Relaxed surfaces of MgBeZnTe3 (P1)

Miller indices refer to the conventional cell with roughly a = 7.4 Å, b = 7.4 Å, c = 24.4 Å, alpha = 92.9°, beta = 84.2°, gamma = 120.0°. A slab's termination, or an adsorbate's site, needn't be the most stable one. Unless it was free, the lattice is the bulk crystal's, which may come from another functional.

A (010) slab (14 Be, 14 Mg, 42 Te and 14 Zn atoms), relaxed in r2SCAN with the first 28 atoms held:
84
Lattice="7.4487 0 0 -2.4044 24.5033 0 0 0 25.4215" pbc="T T F"
Te 5.119 11.339 11.435
Te 4.897 18.341 11.445
Zn 5.031 13.986 11.525
Zn 5.017 6.987 11.569
Mg 2.468 10.524 11.605
Mg 0.094 17.494 11.585
Zn 5.029 20.984 11.602
Zn -0.005 3.493 11.683
Te 2.497 7.77 11.747
Zn 2.566 24.472 11.676
Te 0.024 0.84 11.808
Te 4.941 4.344 11.768
Te 0.102 14.738 11.781
Te 2.532 21.826 11.811
Te 3.542 1.041 13.634
Te 6.433 7.837 13.632
Te 3.611 14.835 13.611
Te -0.975 21.971 13.623
Be 3.646 3.541 13.719
Te 1.385 4.529 13.698
Be 1.302 7.006 13.728
Zn 6.286 10.489 13.666
Zn 3.729 17.489 13.658
Be -1.085 24.474 13.703
Be 1.301 14.008 13.793
Be 1.299 21.001 13.779
Te 1.265 11.533 13.912
Te 1.29 18.524 13.872
Te 2.724 7.777 7.042
Te -0.16 14.823 7.03
Te 7.275 1.097 7.113
Te 5.056 4.547 7.111
Te 2.824 21.994 7.117
Te 5.147 11.472 7.318
Te 4.817 18.444 7.273
Be 4.736 6.8 7.817
Zn 2.969 10.208 7.832
Zn -0.419 17.257 7.812
Be 4.708 20.756 7.844
Be 3.063 24.258 7.809
Be 6.941 3.333 7.869
Be 5.329 13.797 7.86
Mg 1.144 0.089 9.334
Te 3.888 0.697 9.345
Mg 3.802 3.485 9.342
Mg 1.297 7.041 9.311
Be 6.153 10.523 9.331
Te 1.095 11.246 9.312
Mg 1.231 14.036 9.301
Te 3.88 14.996 9.33
Be 3.849 17.519 9.321
Te 1.473 18.26 9.307
Mg 1.437 21.054 9.329
Te 1.095 4.251 9.384
Te 6.117 8.002 9.35
Te -1.249 21.797 9.353
Te 4.838 4.263 15.742
Te 2.327 8.001 15.747
Te 4.793 11.247 15.724
Te 5.229 18.272 15.715
Te 0.189 0.709 15.771
Te 0.228 14.992 15.77
Te 2.399 21.813 15.815
Mg 4.887 0.115 15.943
Mg 4.968 7.062 15.943
Be 2.393 10.529 15.881
Mg 5.021 14.037 15.934
Be 0.161 17.515 15.866
Mg 5.103 21.075 15.93
Mg 0.09 3.498 15.97
Zn 0.862 6.776 17.533
Mg -0.875 10.193 17.524
Zn 1.773 13.751 17.489
Mg 3.445 17.208 17.511
Zn 0.839 20.662 17.544
Zn 3.292 3.23 17.561
Zn -0.682 24.177 17.627
Te 1.564 11.25 18.055
Te 0.971 18.167 18.076
Te 3.85 0.868 18.402
Te 1.163 4.366 18.381
Te 6.07 7.69 18.402
Te 3.967 14.716 18.405
Te -1.284 21.815 18.4

A (010) slab (14 Be, 14 Mg, 42 Te and 14 Zn atoms), relaxed in r2SCAN with the first 28 atoms held:
84
Lattice="7.4487 0 0 -2.4044 24.5033 0 0 0 25.3909" pbc="T T F"
Te 3.542 1.041 11.502
Te 6.433 7.837 11.501
Zn 6.286 10.489 11.535
Te 3.611 14.835 11.479
Zn 3.729 17.489 11.527
Te -0.975 21.971 11.492
Be 3.646 3.541 11.587
Te 1.385 4.529 11.567
Be 1.302 7.006 11.597
Be 1.299 21.001 11.647
Be -1.085 24.474 11.572
Be 1.301 14.008 11.662
Te 1.29 18.524 11.741
Te 1.265 11.533 11.78
Te 2.32 7.989 13.633
Te 4.81 11.228 13.617
Te 0.233 15.015 13.639
Te 5.212 18.242 13.611
Mg 4.934 0.068 13.722
Te 0.205 0.688 13.653
Mg 0.021 3.454 13.739
Te 4.787 4.228 13.667
Mg 4.936 7.011 13.715
Be 2.44 10.505 13.688
Mg 5.053 14.006 13.71
Be 0.123 17.527 13.679
Mg 5.083 21.024 13.721
Te 2.407 21.804 13.663
Te 4.077 0.659 7.027
Te 0.918 4.102 7.031
Te 1.147 11.147 6.972
Te 1.432 18.11 6.995
Te -1.451 21.681 6.986
Te 5.974 8.042 7.139
Te 4.003 15.015 7.122
Mg 1.616 13.762 7.628
Mg 0.832 6.723 7.72
Mg 1.002 20.708 7.685
Mg -0.76 24.179 7.75
Mg 3.35 3.159 7.783
Be -0.884 10.254 7.796
Be 3.456 17.226 7.81
Te 5.081 11.359 9.319
Zn 4.995 14.027 9.34
Te 4.926 18.361 9.337
Zn 4.918 0.029 9.436
Zn 5.041 7.031 9.385
Mg 2.395 10.529 9.382
Mg 0.148 17.486 9.382
Zn 5.06 21.051 9.358
Zn 0.062 3.507 9.459
Te 4.975 4.363 9.647
Te 2.506 7.778 9.624
Te 0.022 0.835 9.675
Te 0.074 14.741 9.673
Te 2.537 21.856 9.678
Te 1.393 11.347 15.751
Te 1.183 18.344 15.761
Zn 1.358 7.003 15.948
Zn 1.254 14.017 15.909
Zn 3.748 3.451 16.032
Mg 6.181 10.534 15.987
Mg 3.855 17.565 15.989
Zn 1.363 20.991 15.968
Zn -1.237 24.497 16.04
Te 3.705 0.807 16.119
Te 1.228 4.339 16.082
Te 6.267 7.759 16.061
Te 3.793 14.787 16.088
Te -1.138 21.854 16.101
Be 6.972 3.318 17.416
Zn 3.071 10.265 17.44
Be 2.979 24.249 17.434
Be 4.739 6.66 17.483
Be 5.319 13.716 17.543
Zn -0.483 17.278 17.46
Be 4.765 20.8 17.543
Te 7.28 1.03 18.037
Te 2.735 21.951 18.013
Te 2.717 7.781 18.062
Te -0.076 14.797 18.058
Te 4.992 4.396 18.15
Te 4.925 18.578 18.344
Te 5.118 11.512 18.359

A (100) slab (14 Be, 14 Mg, 42 Te and 14 Zn atoms), relaxed in r2SCAN with the first 31 atoms held:
84
Lattice="7.448 0 0 -1.2075 24.5914 0 0 0 26.8871" pbc="T T F"
Te 2.316 10.192 11.124
Be 2.406 7.682 11.262
Te 0.144 6.692 11.388
Be 0.059 4.221 11.56
Te 5.187 3.405 11.714
Te -1.192 24.267 11.733
Zn 5.054 0.765 11.9
Be 6.278 21.787 12.076
Te 1.266 17.345 12.328
Te 3.942 20.999 12.291
Zn 3.732 18.363 12.481
Be 1.254 14.849 12.671
Te 6.204 10.526 12.949
Te 3.566 14.028 12.871
Zn 3.689 11.388 13.064
Te 3.687 7.035 13.277
Zn 6.188 7.893 13.299
Te 1.252 3.587 13.588
Zn 3.757 4.418 13.693
Mg 1.241 0.842 13.957
Te 3.917 0.086 14.198
Te 0.061 21.275 14.155
Zn 2.617 22.026 14.336
Mg 0.029 18.514 14.543
Te 0.008 14.299 14.743
Te 4.811 17.707 14.803
Zn 4.914 15.055 14.917
Mg -0.032 11.553 15.235
Te 2.651 10.834 15.429
Mg 2.486 8.079 15.558
Te -0.197 7.339 15.681
Te 4.814 3.165 6.911
Te 3.715 20.838 7.52
Te -0.922 24.204 7.64
Mg 5.188 0.575 7.891
Zn 6.995 3.239 8.011
Te 3.754 13.764 8.14
Te 0.96 17.197 8.21
Zn 5.922 21.773 8.41
Mg 3.437 18.297 8.513
Te 6.546 10.383 8.774
Zn 1.589 14.814 8.994
Te 3.369 6.953 9.099
Mg 3.999 11.269 9.203
Mg 3.853 4.292 9.382
Be 1.178 0.473 9.749
Te 1.282 3.025 9.746
Mg 5.818 7.957 9.696
Mg 2.574 21.638 9.934
Te 2.334 24.41 9.911
Te -0.025 20.635 10.202
Be 0.045 18.103 10.289
Mg 4.952 14.628 10.502
Te 5.148 17.397 10.45
Te 0.13 13.67 10.817
Be 0.028 11.158 10.902
Te 4.814 3.624 16.031
Mg 0.024 4.604 15.991
Be 4.883 1.101 16.237
Te 7.261 0.404 16.293
Mg 6.276 22.241 16.539
Te 3.682 21.167 16.619
Be 3.762 18.675 16.82
Te 1.454 17.913 16.854
Mg 1.239 15.161 17.142
Te 3.885 14.22 17.213
Be 3.396 4.925 17.506
Te 6.01 10.73 17.5
Be 3.775 11.725 17.46
Zn 1.691 1.562 17.72
Be 6.193 8.19 17.805
Te 3.841 7.247 17.853
Be 2.117 22.457 17.905
Te 3.798 0.186 18.222
Te 1.393 4.012 18.338
Zn -0.249 19.143 18.358
Be 5.408 15.553 18.504
Te 4.976 17.903 18.807
Zn 0.235 12.1 18.939
Te 0.142 21.627 18.905
Zn 1.915 8.658 19.156
Te 2.568 11.149 19.491
Te -0.117 14.612 19.487
Te -0.199 7.498 19.77

A (1-10) slab (14 Be, 14 Mg, 42 Te and 14 Zn atoms), relaxed in r2SCAN with the first 32 atoms held:
84
Lattice="7.449 0 0 1.197 24.5919 0 0 0 26.8479" pbc="T T F"
Te 3.526 20.737 11.047
Be 1.154 21.425 11.041
Te 6.322 17.21 11.391
Mg 3.643 17.973 11.388
Te 3.496 13.766 11.686
Mg 6.185 14.47 11.669
Te 1.046 10.173 12.022
Mg 3.699 11.011 12.084
Zn 1.147 7.536 12.324
Te 6.399 3.204 12.579
Te 3.693 6.807 12.63
Mg 3.725 4.021 12.699
Zn 6.299 0.576 12.9
Te 7.563 20.803 13.199
Te 4.947 24.475 13.229
Mg 4.93 21.702 13.261
Zn 7.429 18.183 13.587
Zn 2.431 14.698 13.934
Te 2.475 17.353 13.853
Te 7.365 13.86 14.111
Zn 7.399 11.212 14.214
Te 7.263 6.866 14.507
Te 4.952 10.202 14.472
Be 4.932 7.69 14.57
Zn 7.467 4.236 14.767
Te 2.49 3.273 15.09
Te 1.413 24.478 15.067
Be 2.505 0.768 15.167
Zn 1.291 21.838 15.329
Te 3.731 20.823 15.612
Te 5.989 17.357 15.682
Be 3.716 18.347 15.735
Te 6.367 16.862 7.21
Te 3.53 13.472 7.51
Te 3.642 6.359 7.867
Zn 4.014 16.949 7.899
Te 1.228 9.619 7.989
Zn 5.887 14.39 8.027
Zn 3.383 10.986 8.3
Te 5.088 23.997 8.478
Te 6.258 2.742 8.577
Be 1.672 7.356 8.699
Zn 4.011 3.997 8.834
Te 7.593 20.373 9.016
Be 5.833 0.487 9.263
Be 7.259 18.003 9.29
Te 2.07 16.761 9.407
Zn 5.394 21.638 9.43
Te 7.591 13.23 9.569
Be 2.378 14.253 9.554
Be 7.532 10.738 9.838
Te 5.178 10.077 9.898
Mg 4.923 7.309 10.145
Te 7.55 6.318 10.185
Be 7.451 3.822 10.438
Te 2.305 3.039 10.506
Mg 2.53 0.278 10.741
Te 8.522 23.93 10.762
Te 3.87 13.792 15.975
Be 6.122 14.871 16.051
Te 1.413 10.618 16.322
Be 3.783 11.316 16.36
Te 3.794 6.837 16.591
Mg 1.197 7.878 16.763
Te 6.056 3.553 16.886
Be 3.738 4.345 16.963
Te 4.749 24.479 17.185
Mg 6.203 0.783 17.341
Mg 7.771 18.688 17.382
Mg 2.101 15.237 17.536
Te 7.283 21.366 17.507
Be 4.792 21.941 17.644
Mg 7.014 11.836 17.96
Te 2.806 17.788 17.952
Zn 5.294 8.228 18.203
Te 7.045 14.517 18.283
Te 4.627 10.695 18.561
Mg 0.311 4.75 18.68
Zn 2.111 1.339 18.816
Te 2.823 3.806 19.155
Te 7.481 7.41 19.235
Mg 1.796 22.489 19.246
Te 7.365 0.495 19.819
Te 4.102 21.334 19.778

A (101) slab (14 Be, 14 Mg, 42 Te and 14 Zn atoms), relaxed in r2SCAN with the first 33 atoms held:
84
Lattice="7.448 0 0 2.5162 24.8903 0 0 0 26.7768" pbc="T T F"
Te 3.687 4.214 11.109
Te 5.146 14.959 11.067
Be 7.458 15.72 11.158
Zn 6.188 5.037 11.353
Te 7.391 18.149 11.649
Te 6.204 7.671 11.695
Mg 2.506 19.225 11.744
Zn 3.689 8.474 12.028
Te 2.338 21.926 12.343
Be 7.427 22.646 12.396
Te 3.566 11.075 12.523
Be 1.254 11.919 12.543
Te 4.786 0.21 12.889
Te 8.714 14.419 12.856
Mg 7.411 1.159 12.967
Zn 3.732 15.363 13.266
Te 7.251 3.887 13.511
Mg 2.486 4.634 13.583
Te 3.942 17.959 13.763
Be 6.278 18.775 13.76
Te 6.256 21.26 14.068
Te 2.651 7.328 14.17
Mg 7.416 8.073 14.168
Te 7.456 10.853 14.402
Zn 3.846 22.269 14.511
Zn 4.914 11.538 14.765
Te 3.979 24.868 15.013
Be 3.783 0.805 15.075
Te 4.811 14.129 15.34
Mg 7.477 14.977 15.298
Te 3.869 3.237 15.547
Te 7.51 17.744 15.636
Be 6.13 4.227 15.681
Te 3.361 5.854 7.042
Te 7.676 19.057 7.278
Te 6.658 8.676 7.65
Te 2.646 22.443 7.628
Mg 5.947 6.075 7.709
Mg 3.857 8.713 7.904
Te 3.669 11.63 7.884
Be 2.097 20.153 8.019
Te 5.146 1.2 8.516
Zn 8.06 23.541 8.693
Te 8.387 15.204 8.912
Zn 1.639 12.713 8.959
Te 7.632 4.427 9.187
Be 7.189 2.087 9.288
Be 2.505 5.522 9.273
Te 3.837 18.954 9.306
Mg 3.372 16.265 9.367
Zn 6.514 19.533 9.453
Be 7.457 8.867 9.904
Te 2.227 7.86 10.034
Mg 3.778 22.912 10.073
Te 6.46 22.152 10.229
Mg 4.913 12.217 10.27
Te 1.286 0.796 10.538
Te 7.538 11.266 10.509
Zn 3.822 1.61 10.742
Zn 2.688 18.226 16.069
Te 5.999 6.709 16.194
Be 3.721 7.633 16.333
Mg 7.53 21.841 16.442
Te 2.701 20.925 16.566
Te 3.852 10.073 16.744
Mg 1.312 11.146 16.774
Te 7.635 24.609 16.823
Zn 0.196 0.667 17.212
Zn 2.108 4.275 17.19
Te 1.503 13.867 17.403
Te 7.28 3.215 17.65
Be 3.927 14.637 17.561
Mg 5.743 18.488 17.575
Zn 7.744 7.636 17.848
Te 3.606 16.979 18.217
Te 2.597 6.599 18.254
Be 3.931 21.935 18.296
Be 5.19 10.993 18.426
Te 6.1 20.986 18.825
Mg 6.025 23.827 18.802
Zn 7.199 12.874 18.895
Te 7.302 10.044 19.016
Te 3.421 24.024 19.32
Te 4.765 13.144 19.403
